Relaxed point defects in Rb5GdO4 (P21/m)

Each is one defect in a periodic cell, named by the atoms that it adds and removes. Nearby atoms may have rearranged, and its site needn't be the most stable one. Unless it was free, the lattice is the bulk crystal's, which may come from another functional.

One interstitial O atom (Gd2O9Rb10, net moment 14 μB), relaxed in r2SCAN with the lattice free:
21
Lattice="-6.7788 -0.1269 -0.0829 9.0095 -0.4758 -7.2676 -0.1897 -9.7032 -0.7855" pbc="T T T"
O 4.733 -8 -7.137
Rb 3.891 -4.863 -6.999
Rb 3.859 -1.239 -6.722
Gd 6.988 -2.891 -6.061
O 1.308 -4.877 -5.972
Rb 2.48 -7.517 -5.488
O 1.393 -1.376 -5.357
Rb -0.825 -9.53 -5.101
O 5.238 -2.961 -4.817
Rb -0.726 -6.092 -4.251
Rb 2.814 -4.142 -3.708
O -3.156 -7.004 -3.171
Rb 2.769 -0.821 -3
O 0.721 -8.811 -2.787
Rb -0.486 -2.799 -2.419
Gd -4.937 -7.285 -1.96
O 0.658 -5.334 -1.973
Rb -1.669 -8.817 -1.363
O -3.123 -2.819 -1.018
Rb -1.936 -5.507 -0.864
O -2.442 -1.492 -0.907
